Relaxed structures: Pm-3n Nb3Ge(111) on Fm-3m Co2MnSn(111)

1 cell of Nb3Ge(111) on 3 of Co2MnSn(111), with [10-1] along [1-21]; the film is strained by +0.1% and +0.1% in the plane and +0.0% along its normal. The learned potential PET-MAD placed the film on the substrate, for up to three pairs of terminations. DFT then relaxed up to 6 Å on each side of the interface, with the rest of the substrate held and the rest of the film rigid, and the same atoms of each slab alone.

The interface (24 Co, 8 Ge, 12 Mn, 24 Nb and 12 Sn atoms), relaxed in r2SCAN+rVV10:
80
Lattice="0 7.2694 0 -6.2955 -3.6347 0 0 0 38.4" pbc="T T F"
Sn -4.197 -2.423 6.859
Sn -2.099 1.212 6.859
Sn 0 4.846 6.859
Co -2.099 -1.212 7.716
Co -4.197 2.423 7.716
Co 0 2.423 7.716
Mn -4.197 0 8.572
Mn 0 0 8.572
Mn -2.099 3.635 8.572
Co -4.197 -2.423 9.429
Co -2.099 1.212 9.429
Co 0 4.846 9.429
Sn -2.099 -1.212 10.286
Sn -4.197 2.423 10.286
Sn 0 2.423 10.286
Co -4.197 0 11.143
Co 0 0 11.143
Co -2.099 3.635 11.143
Mn -4.197 -2.423 11.999
Mn -2.099 1.212 11.999
Mn 0 4.846 11.999
Co -2.099 -1.212 12.856
Co -4.197 2.423 12.856
Co 0 2.423 12.856
Sn -4.197 0 13.713
Sn 0 0 13.713
Sn -2.099 3.635 13.713
Co -4.199 -2.421 14.573
Co -2.101 1.212 14.572
Co -0.001 4.847 14.572
Mn -4.196 2.427 15.432
Mn -0.007 2.426 15.432
Mn -2.1 6.054 15.432
Co -4.2 0.001 16.292
Co -0.003 0.001 16.284
Co -2.101 3.636 16.312
Sn -2.113 1.228 17.124
Sn -4.183 4.85 17.125
Sn -0.011 4.831 17.124
Co -4.213 2.438 18.115
Co -0.011 2.409 18.115
Co -2.087 6.063 18.116
Mn -4.202 0.002 18.84
Mn -0.005 0.002 18.751
Mn -2.105 3.637 19.081
Co -4.139 -2.357 19.714
Co -6.279 1.128 19.712
Co -2.19 1.237 19.712
Nb -6.24 -1.559 20.639
Nb -1.834 -0.98 20.642
Nb -4.535 2.543 20.638
Ge -4.203 0.001 21.649
Nb -2.056 1.813 22.238
Nb -3.708 4.508 22.235
Nb -0.544 4.594 22.24
Ge -0.005 0.004 22.968
Nb -5.825 -0.901 23.704
Nb -2.612 -0.948 23.705
Nb -4.177 1.857 23.705
Ge -2.106 3.638 24.474
Nb -4.714 -2.711 25.177
Nb -1.6 0.917 25.174
Nb -0.003 5.437 25.171
Ge -4.205 0.001 25.933
Nb -3.701 2.734 26.659
Nb -0.53 2.706 26.66
Nb -2.09 5.464 26.66
Ge -0.007 0 27.404
Nb -5.809 0.936 28.147
Nb -2.591 0.921 28.149
Nb -4.214 -1.86 28.15
Ge -2.103 3.632 28.821
Nb -0.074 1.848 29.649
Nb -4.671 2.766 29.649
Nb -1.579 6.286 29.647
Ge -4.208 -0.001 30.165
Nb -2.266 1.822 31.005
Nb -0.466 4.409 31.007
Nb -3.592 4.669 31.003
Ge -0.017 -0.003 31.607

The strained slab of Pm-3n Nb3Ge(111) alone (8 Ge and 24 Nb atoms), relaxed in r2SCAN+rVV10:
32
Lattice="0 7.2694 0 -6.2955 -3.6347 0 0 0 24" pbc="T T F"
Nb -6.046 -2.008 6.646
Nb -5.009 2.588 6.647
Nb -1.55 -0.603 6.651
Ge -4.199 -0.008 7.34
Nb -1.96 1.81 7.967
Nb -3.744 4.425 7.963
Nb -0.586 4.655 7.963
Ge -6.293 3.627 8.853
Nb -5.814 -0.929 9.41
Nb -2.589 -0.946 9.405
Nb -4.189 1.852 9.405
Ge -2.099 3.629 10.224
Nb -1.615 0.918 10.921
Nb -6.285 1.77 10.919
Nb -4.685 4.562 10.922
Ge -4.194 -0.012 11.676
Nb -3.691 2.723 12.402
Nb -0.519 2.694 12.403
Nb -2.079 5.452 12.403
Ge -6.292 3.623 13.148
Nb -4.204 -1.872 13.894
Nb -5.798 0.924 13.89
Nb -2.581 0.909 13.892
Ge -2.093 3.62 14.565
Nb -0.063 1.836 15.392
Nb -4.66 2.754 15.393
Nb -1.568 6.274 15.39
Ge -4.198 -0.013 15.909
Nb -2.256 1.81 16.748
Nb -3.581 4.657 16.747
Nb -0.455 4.397 16.75
Ge -0.006 7.254 17.351

The interface (24 Co, 8 Ge, 12 Mn, 24 Nb and 12 Sn atoms), relaxed in r2SCAN+rVV10:
80
Lattice="0 7.2694 0 -6.2955 -3.6347 0 0 0 38.4" pbc="T T F"
Sn -4.197 -2.423 7.035
Sn -2.099 1.212 7.035
Sn 0 4.846 7.035
Co -2.099 -1.212 7.891
Co -4.197 2.423 7.891
Co 0 2.423 7.891
Mn -4.197 0 8.748
Mn 0 0 8.748
Mn -2.099 3.635 8.748
Co -4.197 -2.423 9.605
Co -2.099 1.212 9.605
Co 0 4.846 9.605
Sn -2.099 -1.212 10.461
Sn -4.197 2.423 10.461
Sn 0 2.423 10.461
Co -4.197 0 11.318
Co 0 0 11.318
Co -2.099 3.635 11.318
Mn -4.197 -2.423 12.175
Mn -2.099 1.212 12.175
Mn 0 4.846 12.175
Co -2.099 -1.212 13.032
Co -4.197 2.423 13.032
Co 0 2.423 13.032
Sn -4.197 0 13.888
Sn 0 0 13.888
Sn -2.099 3.635 13.888
Co -4.2 -2.424 14.756
Co -2.099 1.213 14.756
Co -0.002 4.849 14.757
Mn -2.115 -1.216 15.616
Mn -4.187 2.416 15.618
Mn -0.002 2.44 15.615
Co -0.002 0.002 16.381
Co -4.2 0.002 16.496
Co -2.102 3.636 16.491
Sn -2.094 1.225 17.327
Sn -4.194 4.837 17.327
Sn -0.017 4.849 17.328
Co -6.282 -1.165 18.331
Co -2.15 -1.215 18.331
Co -4.171 2.389 18.331
Mn -0.003 0.003 18.715
Mn -4.203 0.002 19.039
Mn -2.102 3.638 19.141
Co -1.971 1.182 19.96
Co -4.295 4.745 19.96
Co -0.043 4.984 19.96
Nb -2.493 -1.173 20.973
Nb -6.071 -0.889 20.978
Ge -0.007 0.005 21.02
Nb -4.04 2.071 20.976
Ge -2.103 3.638 22.159
Nb -4.68 -2.604 22.717
Nb -1.705 0.896 22.719
Nb -6.223 1.723 22.718
Ge -4.202 0.004 23.485
Nb -3.722 2.721 24.17
Nb -0.497 2.696 24.169
Nb -2.09 5.501 24.172
Ge -0.005 0.006 24.91
Nb -4.19 -1.847 25.656
Nb -5.811 0.923 25.654
Nb -2.605 0.941 25.657
Ge -2.101 3.638 26.406
Nb -6.291 -1.791 27.133
Nb -1.604 -0.913 27.131
Nb -4.707 2.711 27.132
Ge -4.199 0.002 27.844
Nb -2.133 1.794 28.641
Nb -0.49 4.53 28.638
Nb -3.682 4.584 28.636
Ge -0.003 0.001 29.202
Nb -5.737 -0.996 30.147
Nb -2.573 -0.829 30.145
Nb -4.296 1.833 30.142
Ge -2.105 3.638 30.702
Nb -1.351 1.028 31.42
Nb -4.744 4.295 31.423
Nb -0.217 5.594 31.421

The strained slab of Pm-3n Nb3Ge(111) alone (8 Ge and 24 Nb atoms), relaxed in r2SCAN+rVV10:
32
Lattice="0 7.2694 0 -6.2955 -3.6347 0 0 0 24" pbc="T T F"
Ge -6.294 -3.631 6.677
Nb -2.754 -1.037 7.266
Nb -5.827 -0.736 7.272
Nb -4.025 1.767 7.265
Ge -2.1 3.636 8.04
Nb -4.722 -2.625 8.602
Nb -1.66 0.856 8.604
Nb -6.202 1.778 8.608
Ge -4.196 0.003 9.454
Nb -3.728 2.722 10.099
Nb -0.487 2.683 10.089
Nb -2.077 5.505 10.092
Ge -0.001 0.004 10.879
Nb -4.192 -1.847 11.576
Nb -5.804 0.927 11.575
Nb -2.595 0.936 11.573
Ge -2.097 3.637 12.331
Nb -6.287 -1.792 13.058
Nb -1.6 -0.913 13.057
Nb -4.702 2.71 13.057
Ge -4.194 0.002 13.77
Nb -2.128 1.793 14.566
Nb -0.485 4.529 14.564
Nb -3.677 4.583 14.561
Ge -6.294 3.635 15.127
Nb -5.732 -0.997 16.072
Nb -2.569 -0.83 16.071
Nb -4.292 1.832 16.067
Ge -2.1 3.638 16.627
Nb -1.347 1.027 17.346
Nb -4.739 4.294 17.349
Nb -0.213 5.593 17.347
